Relaxed structures: Ni3Sn4 with Ag on 3 of 9 Ni sites and Pb on 6 of 12 Sn sites

The cell and atoms relaxed within their starting symmetry. The learned potential PET-MAD chose the sites of any additives.

The crystal (Ag3Ni6Pb6Sn6), relaxed in r2SCAN:
{"group": "P-1", "cell": {"a": 6.881, "b": 7.573, "c": 9.26, "alpha": 74.15, "beta": 72.28, "gamma": 77.48}, "sites": [["Ag", "1a", 0, 0, 0], ["Ag", "2i", 0.0108, 0.3211, 0.1055], ["Ni", "2i", 0.3156, 0.3182, 0.2541], ["Ni", "2i", 0.3314, 0.6538, 0.3587], ["Ni", "2i", 0.3318, 0.9902, 0.4591], ["Pb", "2i", 0.0276, 0.6401, 0.2374], ["Pb", "2i", 0.3292, 0.9873, 0.1596], ["Pb", "2i", 0.401, 0.4397, 0.8914], ["Sn", "2i", 0.0298, 0.7896, 0.5551], ["Sn", "2i", 0.3187, 0.8912, 0.7507], ["Sn", "2i", 0.3866, 0.3132, 0.519]]}
